Relaxed structures: R-3c Ni3C(01-12) on P63/mmc Li3As(0001)

3 cells of Ni3C(01-12) on 4 of Li3As(0001), with [2-1-10] along [11-20]; the film is strained by +0.3% and −4.5% in the plane and +2.3% along its normal. The learned potential PET-MAD placed the film on the substrate, for up to three pairs of terminations. DFT then relaxed up to 6 Å on each side of the interface, with the rest of the substrate held and the rest of the film rigid, and the same atoms of each slab alone.

The interface (24 As, 24 C, 72 Li and 72 Ni atoms), relaxed in r2SCAN+rVV10:
192
Lattice="4.3449 0 0 0 15.0514 0 0 0 48" pbc="T T F"
Li 2.174 1.254 6.548
Li 0.002 5.017 6.548
Li 2.174 8.78 6.548
Li 0.002 12.543 6.548
As 0 2.508 7.693
As 2.173 6.271 7.693
As 0 10.034 7.693
As 2.173 13.797 7.693
Li 4.344 -0.001 7.81
Li 2.172 3.762 7.81
Li 4.344 7.524 7.81
Li 2.172 11.287 7.81
Li 2.169 1.252 9.038
Li 4.342 5.015 9.038
Li 2.169 8.778 9.038
Li 4.342 12.54 9.038
Li 4.341 2.509 10.3
Li 2.169 6.272 10.3
Li 4.341 10.034 10.3
Li 2.169 13.797 10.3
Li 0 0 11.578
As 2.172 1.254 11.578
Li 2.172 3.763 11.578
As 0 5.017 11.578
Li 0 7.526 11.578
As 2.172 8.78 11.578
Li 2.172 11.289 11.578
As 0 12.543 11.578
Li 0 2.509 12.863
Li 2.172 6.271 12.863
Li 0 10.034 12.863
Li 2.172 13.797 12.863
Li 2.172 1.254 14.168
Li 0 5.017 14.168
Li 2.172 8.78 14.168
Li 0 12.543 14.168
Li 0 0 15.452
As 0 2.509 15.452
Li 2.172 3.763 15.452
As 2.172 6.271 15.452
Li 0 7.526 15.452
As 0 10.034 15.452
Li 2.172 11.289 15.452
As 2.172 13.797 15.452
Li 2.172 1.254 16.737
Li 0 5.017 16.737
Li 2.172 8.78 16.737
Li 0 12.543 16.737
Li 0 2.509 18.042
Li 2.172 6.271 18.042
Li 0 10.034 18.042
Li 2.172 13.797 18.042
Li 0 0 19.326
As 2.172 1.254 19.326
Li 2.172 3.763 19.326
As 0 5.017 19.326
Li 0 7.526 19.326
As 2.172 8.78 19.326
Li 2.172 11.289 19.326
As 0 12.543 19.326
Li 0 2.509 20.611
Li 2.172 6.271 20.611
Li 0 10.034 20.611
Li 2.172 13.797 20.611
Li 2.172 1.254 21.916
Li 0 5.017 21.916
Li 2.172 8.78 21.916
Li 0 12.543 21.916
Li 0 0 23.201
As 0 2.509 23.201
Li 2.172 3.763 23.201
As 2.172 6.271 23.201
Li 0 7.526 23.201
As 0 10.034 23.201
Li 2.172 11.289 23.201
As 2.172 13.797 23.201
Li 4.292 5.056 24.443
Li 2.202 8.789 24.426
Li 2.156 1.157 24.467
Li 4.331 12.524 24.455
Li 4.2 2.355 25.723
Li 0.041 9.966 25.731
Li 2.233 13.742 25.814
Li 2.233 6.41 25.911
Li 1.979 3.623 26.405
As 4.019 4.811 26.922
As 2.321 8.822 26.963
As 0.011 12.524 26.985
As 2.316 1.207 27.104
Li 2.256 11.341 27.087
Li 0.072 14.984 27.132
Li 0.158 7.442 27.601
Li 0.431 2.493 28.187
Li 0.372 10.193 28.183
Li 1.534 5.166 28.337
Li 1.874 13.813 28.449
Ni 2.424 7.548 28.953
Ni 2.636 9.809 29.142
Ni 2.712 3.079 29.192
Ni 3.603 5.441 29.201
Ni 3.514 12.187 29.246
Ni 3.355 0.711 29.28
Ni 1.276 1.23 30.314
C 3.874 10.534 30.282
Ni 0.488 3.698 30.443
Ni 0.472 8.839 30.359
Ni 1.26 11.283 30.425
Ni 1.364 6.216 30.539
C 2.203 12.879 30.529
Ni 0.53 13.732 30.471
C 2.064 7.971 30.711
C 4.146 0.323 30.873
C 2.039 2.827 30.855
C 4.15 5.373 30.922
Ni 2.687 14.412 31.448
Ni 2.688 4.435 31.525
Ni 3.494 7.033 31.455
Ni 2.747 9.516 31.527
Ni 3.465 1.912 31.569
Ni 3.443 11.91 31.576
Ni 0.59 0.105 32.603
Ni 1.265 2.61 32.607
Ni 0.559 5.153 32.636
Ni 1.297 7.712 32.561
Ni 0.573 10.161 32.604
Ni 1.281 12.643 32.586
Ni 2.696 0.804 33.7
Ni 3.492 3.322 33.715
Ni 2.689 5.847 33.684
Ni 3.498 8.345 33.679
Ni 2.698 10.853 33.706
Ni 3.486 13.36 33.684
C 2.004 2.422 34.303
C 4.168 4.939 34.32
C 1.997 7.454 34.275
C 4.197 9.955 34.28
C 1.992 12.467 34.283
C 4.182 14.965 34.299
Ni 0.527 1.528 34.916
Ni 1.313 4.036 34.917
Ni 0.527 6.545 34.916
Ni 1.313 9.053 34.917
Ni 0.527 11.562 34.916
Ni 1.313 14.07 34.917
Ni 2.757 2.213 36.014
Ni 3.428 4.723 36.015
Ni 2.757 7.23 36.014
Ni 3.428 9.741 36.015
Ni 2.757 12.247 36.014
Ni 3.428 14.758 36.015
Ni 1.313 0.397 37.1
Ni 0.529 2.905 37.1
Ni 1.313 5.414 37.1
Ni 0.529 7.922 37.1
Ni 1.313 10.431 37.1
Ni 0.529 12.939 37.1
C 2.009 1.999 37.718
C 4.178 4.508 37.718
C 2.009 7.016 37.718
C 4.178 9.525 37.718
C 2.009 12.034 37.718
C 4.178 14.542 37.718
Ni 3.494 1.1 38.329
Ni 2.693 3.609 38.328
Ni 3.494 6.117 38.329
Ni 2.693 8.626 38.328
Ni 3.494 11.134 38.329
Ni 2.693 13.643 38.328
Ni 1.28 1.788 39.413
Ni 0.562 4.293 39.412
Ni 1.28 6.805 39.413
Ni 0.562 9.31 39.412
Ni 1.28 11.822 39.413
Ni 0.562 14.327 39.412
Ni 3.489 2.477 40.55
Ni 3.489 7.494 40.55
Ni 3.489 12.511 40.55
Ni 2.698 4.985 40.55
Ni 2.698 10.003 40.55
Ni 2.698 15.02 40.55
C 2.056 1.559 41.19
C 4.133 4.068 41.185
C 2.056 6.576 41.19
C 4.133 9.085 41.185
C 2.056 11.593 41.19
C 4.133 14.102 41.185
Ni 0.491 0.707 41.523
Ni 1.351 3.214 41.526
Ni 0.491 5.724 41.523
Ni 1.351 8.231 41.526
Ni 0.491 10.741 41.523
Ni 1.351 13.248 41.526

The strained slab of R-3c Ni3C(01-12) alone (24 C and 72 Ni atoms), relaxed in r2SCAN+rVV10:
96
Lattice="4.3449 0 0 0 15.0514 0 0 0 25.6" pbc="T T F"
Ni 3.061 0.403 6.744
Ni 3.119 2.912 6.744
Ni 3.061 5.42 6.744
Ni 3.119 7.929 6.744
Ni 3.061 10.438 6.744
Ni 3.119 12.946 6.744
Ni 0.968 11.605 7.35
Ni 0.969 1.571 7.35
Ni 0.867 4.079 7.351
Ni 0.969 6.588 7.35
Ni 0.867 9.096 7.351
Ni 0.867 14.113 7.351
C 4.169 0.349 8.158
C 2.012 2.857 8.158
C 4.169 5.366 8.158
C 2.012 7.874 8.158
C 4.169 10.383 8.158
C 2.011 12.891 8.158
Ni 3.333 1.804 8.955
Ni 2.849 4.312 8.955
Ni 3.333 6.821 8.955
Ni 2.849 9.329 8.955
Ni 3.333 11.838 8.955
Ni 2.848 14.347 8.955
Ni 0.641 0.098 9.884
Ni 1.195 2.607 9.884
Ni 0.641 5.116 9.884
Ni 1.195 7.624 9.884
Ni 0.641 10.133 9.884
Ni 1.195 12.641 9.884
Ni 2.684 0.779 11.063
Ni 3.498 3.288 11.063
Ni 2.684 5.797 11.063
Ni 3.498 8.305 11.063
Ni 2.684 10.814 11.063
Ni 3.498 13.322 11.063
C 1.981 2.409 11.59
C 4.201 4.918 11.59
C 1.981 7.427 11.59
C 4.201 9.935 11.59
C 1.981 12.444 11.59
C 4.201 14.952 11.59
Ni 0.525 1.501 12.227
Ni 1.311 4.009 12.229
Ni 0.525 6.518 12.227
Ni 1.311 9.026 12.229
Ni 0.525 11.535 12.227
Ni 1.311 14.043 12.229
Ni 2.755 2.186 13.326
Ni 3.426 4.697 13.326
Ni 2.755 7.203 13.326
Ni 3.426 9.714 13.326
Ni 2.755 12.22 13.326
Ni 3.426 14.731 13.326
Ni 1.312 0.37 14.412
Ni 0.527 2.878 14.411
Ni 1.312 5.387 14.412
Ni 0.527 7.895 14.411
Ni 1.312 10.404 14.412
Ni 0.527 12.912 14.411
C 2.007 1.972 15.029
C 4.177 4.481 15.029
C 2.007 6.989 15.029
C 4.177 9.498 15.029
C 2.007 12.007 15.029
C 4.177 14.515 15.029
Ni 3.492 1.073 15.641
Ni 2.692 3.582 15.639
Ni 3.492 6.09 15.641
Ni 2.692 8.599 15.639
Ni 3.492 11.108 15.641
Ni 2.692 13.616 15.639
Ni 1.278 1.761 16.724
Ni 0.56 4.266 16.724
Ni 1.278 6.778 16.724
Ni 0.56 9.283 16.724
Ni 1.278 11.795 16.724
Ni 0.56 14.301 16.724
Ni 3.487 2.45 17.861
Ni 2.696 4.959 17.862
Ni 3.487 7.467 17.861
Ni 2.696 9.976 17.862
Ni 3.487 12.485 17.861
Ni 2.696 14.993 17.862
C 2.054 1.532 18.501
C 4.131 4.041 18.496
C 2.054 6.549 18.501
C 4.131 9.058 18.496
C 2.054 11.566 18.501
C 4.131 14.075 18.496
Ni 0.489 0.68 18.834
Ni 1.349 3.187 18.837
Ni 0.489 5.697 18.834
Ni 1.349 8.204 18.837
Ni 0.489 10.714 18.834
Ni 1.349 13.221 18.837

The interface (24 As, 24 C, 72 Li and 72 Ni atoms), relaxed in r2SCAN+rVV10:
192
Lattice="4.3449 0 0 0 15.0514 0 0 0 50.4" pbc="T T F"
Li 2.174 1.254 7.549
Li 0.002 5.017 7.549
Li 2.174 8.78 7.549
Li 0.002 12.543 7.549
As 0 2.508 8.695
As 2.173 6.271 8.695
As 0 10.034 8.695
As 2.173 13.797 8.695
Li 4.344 -0.001 8.812
Li 2.172 3.762 8.812
Li 4.344 7.524 8.812
Li 2.172 11.287 8.812
Li 2.169 1.252 10.039
Li 4.342 5.015 10.039
Li 2.169 8.778 10.039
Li 4.342 12.54 10.039
Li 4.341 2.509 11.301
Li 2.169 6.272 11.301
Li 4.341 10.034 11.301
Li 2.169 13.797 11.301
Li 0 0 12.58
As 2.172 1.254 12.58
Li 2.172 3.763 12.58
As 0 5.017 12.58
Li 0 7.526 12.58
As 2.172 8.78 12.58
Li 2.172 11.289 12.58
As 0 12.543 12.58
Li 0 2.509 13.864
Li 2.172 6.271 13.864
Li 0 10.034 13.864
Li 2.172 13.797 13.864
Li 2.172 1.254 15.169
Li 0 5.017 15.169
Li 2.172 8.78 15.169
Li 0 12.543 15.169
Li 0 0 16.454
As 0 2.509 16.454
Li 2.172 3.763 16.454
As 2.172 6.271 16.454
Li 0 7.526 16.454
As 0 10.034 16.454
Li 2.172 11.289 16.454
As 2.172 13.797 16.454
Li 2.172 1.254 17.738
Li 0 5.017 17.738
Li 2.172 8.78 17.738
Li 0 12.543 17.738
Li 0 2.509 19.043
Li 2.172 6.271 19.043
Li 0 10.034 19.043
Li 2.172 13.797 19.043
Li 0 0 20.328
As 2.172 1.254 20.328
Li 2.172 3.763 20.328
As 0 5.017 20.328
Li 0 7.526 20.328
As 2.172 8.78 20.328
Li 2.172 11.289 20.328
As 0 12.543 20.328
Li 0 2.509 21.612
Li 2.172 6.271 21.612
Li 0 10.034 21.612
Li 2.172 13.797 21.612
Li 2.172 1.254 22.917
Li 0 5.017 22.917
Li 2.172 8.78 22.917
Li 0 12.543 22.917
Li 0 0 24.202
As 0 2.509 24.202
Li 2.172 3.763 24.202
As 2.172 6.271 24.202
Li 0 7.526 24.202
As 0 10.034 24.202
Li 2.172 11.289 24.202
As 2.172 13.797 24.202
Li 2.148 1.298 25.453
Li 0.075 4.917 25.522
Li 2.206 8.82 25.455
Li 4.265 12.44 25.525
Li 2.592 6.502 26.637
Li 1.732 14.041 26.633
Li 4.163 2.319 26.82
Li 0.193 9.845 26.821
As 3.807 4.777 27.998
As 0.552 12.301 27.999
Li 1.793 3.482 28.14
Li 2.567 11.008 28.145
As 2.371 1.011 28.205
As 1.985 8.536 28.206
Li 1.543 5.862 28.678
Li 2.812 13.396 28.662
Li 3.97 7.32 29.048
Li 0.392 14.839 29.057
Li 4.034 2.574 29.307
Li 0.329 10.103 29.31
Ni 2.725 4.754 30.44
Ni 1.641 12.281 30.438
Ni 1.841 2.163 30.495
Ni 2.523 9.689 30.495
Ni 1.801 7.306 30.559
Ni 2.563 14.83 30.558
C 1.169 5.629 30.956
C 3.198 13.155 30.954
C 1.039 0.612 31.116
C 3.28 3.148 31.124
C 3.327 8.138 31.115
C 1.087 10.675 31.124
Ni 0.488 4.025 31.585
Ni 4.033 6.524 31.622
Ni 3.878 11.551 31.585
Ni 0.332 14.049 31.623
Ni 3.988 1.558 31.732
Ni 0.377 9.085 31.732
Ni 1.873 5.852 32.731
Ni 2.493 13.377 32.73
Ni 1.849 0.817 32.796
Ni 2.512 3.347 32.783
Ni 2.517 8.343 32.796
Ni 1.854 10.873 32.783
Ni 3.984 5.132 33.828
Ni 0.383 12.658 33.829
Ni 3.967 0.114 33.87
Ni 0.412 2.637 33.884
Ni 0.399 7.64 33.87
Ni 3.954 10.163 33.885
C 1.098 1.023 34.492
C 3.279 3.543 34.482
C 1.106 6.035 34.455
C 3.268 8.549 34.492
C 1.087 11.068 34.483
C 3.26 13.561 34.455
Ni 2.583 1.927 35.092
Ni 1.792 4.436 35.085
Ni 2.575 6.933 35.09
Ni 1.783 9.453 35.092
Ni 2.574 11.962 35.085
Ni 1.79 14.459 35.09
Ni 0.346 1.207 36.185
Ni 4.02 3.718 36.185
Ni 0.346 6.224 36.185
Ni 4.02 8.735 36.185
Ni 0.346 11.241 36.185
Ni 4.02 13.752 36.185
Ni 2.579 0.52 37.285
Ni 1.787 3.029 37.285
Ni 2.579 5.537 37.285
Ni 1.787 8.046 37.285
Ni 2.579 10.555 37.285
Ni 1.787 13.064 37.285
C 1.097 1.424 37.899
C 3.269 3.933 37.9
C 1.097 6.441 37.899
C 3.269 8.95 37.9
C 1.097 11.458 37.899
C 3.269 13.967 37.9
Ni 3.952 2.319 38.489
Ni 0.414 4.827 38.489
Ni 3.952 7.336 38.489
Ni 0.414 9.845 38.489
Ni 3.952 12.354 38.489
Ni 0.414 14.862 38.489
Ni 1.838 1.639 39.601
Ni 2.528 4.147 39.602
Ni 1.838 6.656 39.601
Ni 2.528 9.164 39.602
Ni 1.838 11.673 39.601
Ni 2.528 14.181 39.602
Ni 3.962 0.936 40.644
Ni 0.405 3.444 40.643
Ni 3.962 5.953 40.644
Ni 0.405 8.461 40.643
Ni 3.962 10.97 40.644
Ni 0.405 13.478 40.643
C 1.074 1.849 41.341
C 3.295 4.358 41.342
C 1.074 6.866 41.341
C 3.295 9.375 41.342
C 1.074 11.883 41.341
C 3.295 14.392 41.342
Ni 1.844 0.283 41.943
Ni 2.522 2.792 41.945
Ni 1.844 5.3 41.943
Ni 2.522 7.809 41.945
Ni 1.844 10.317 41.943
Ni 2.522 12.826 41.945
Ni 0.202 1.993 42.89
Ni 4.164 4.5 42.893
Ni 0.202 7.01 42.89
Ni 4.164 9.517 42.893
Ni 0.202 12.027 42.89
Ni 4.164 14.534 42.893

The strained slab of R-3c Ni3C(01-12) alone (24 C and 72 Ni atoms), relaxed in r2SCAN+rVV10:
96
Lattice="4.3449 0 0 0 15.0514 0 0 0 25.6" pbc="T T F"
Ni 1.747 2.268 6.689
Ni 2.617 4.777 6.689
Ni 1.747 7.285 6.689
Ni 2.617 9.794 6.689
Ni 1.747 12.303 6.689
Ni 2.617 14.811 6.689
C 1.055 0.602 7.011
C 3.31 3.111 7.01
C 1.055 5.619 7.011
C 3.31 8.128 7.009
C 1.055 10.637 7.011
C 3.31 13.145 7.01
Ni 3.958 1.52 7.64
Ni 0.406 4.029 7.64
Ni 3.958 6.537 7.64
Ni 0.406 9.046 7.64
Ni 3.958 11.554 7.64
Ni 0.406 14.063 7.64
Ni 1.82 0.83 8.798
Ni 2.544 3.339 8.797
Ni 1.82 5.847 8.798
Ni 2.545 8.356 8.797
Ni 1.82 10.864 8.798
Ni 2.545 13.373 8.797
Ni 3.955 0.144 9.874
Ni 0.409 2.652 9.874
Ni 3.955 5.161 9.874
Ni 0.409 7.669 9.874
Ni 3.955 10.178 9.874
Ni 0.409 12.686 9.874
C 1.094 1.043 10.493
C 3.269 3.551 10.492
C 1.094 6.06 10.493
C 3.269 8.568 10.492
C 1.094 11.077 10.493
C 3.269 13.585 10.492
Ni 2.573 1.949 11.117
Ni 1.79 4.457 11.117
Ni 2.573 6.966 11.117
Ni 1.79 9.474 11.117
Ni 2.573 11.983 11.117
Ni 1.79 14.492 11.117
Ni 0.344 1.244 12.201
Ni 4.018 3.754 12.2
Ni 0.344 6.261 12.201
Ni 4.018 8.771 12.2
Ni 0.344 11.278 12.201
Ni 4.018 13.789 12.2
Ni 2.577 0.557 13.301
Ni 1.786 3.066 13.301
Ni 2.577 5.574 13.301
Ni 1.786 8.083 13.301
Ni 2.577 10.591 13.301
Ni 1.786 13.1 13.301
C 1.096 1.461 13.915
C 3.267 3.969 13.915
C 1.096 6.478 13.915
C 3.267 8.987 13.915
C 1.096 11.495 13.915
C 3.267 14.004 13.915
Ni 3.951 2.356 14.504
Ni 0.412 4.864 14.505
Ni 3.951 7.373 14.504
Ni 0.412 9.881 14.505
Ni 3.951 12.39 14.504
Ni 0.412 14.898 14.505
Ni 1.837 1.676 15.616
Ni 2.526 4.183 15.617
Ni 1.837 6.693 15.616
Ni 2.526 9.201 15.617
Ni 1.837 11.71 15.616
Ni 2.526 14.218 15.617
Ni 3.96 0.972 16.659
Ni 0.403 3.481 16.659
Ni 3.96 5.99 16.659
Ni 0.403 8.498 16.659
Ni 3.96 11.007 16.659
Ni 0.403 13.515 16.659
C 1.072 1.886 17.357
C 3.293 4.395 17.358
C 1.072 6.903 17.357
C 3.293 9.412 17.358
C 1.072 11.92 17.357
C 3.293 14.429 17.358
Ni 1.842 0.319 17.959
Ni 2.52 2.829 17.961
Ni 1.842 5.336 17.959
Ni 2.52 7.846 17.961
Ni 1.842 10.354 17.959
Ni 2.52 12.863 17.961
Ni 0.2 2.029 18.906
Ni 4.162 4.536 18.908
Ni 0.2 7.046 18.906
Ni 4.162 9.554 18.908
Ni 0.2 12.063 18.906
Ni 4.162 14.571 18.908
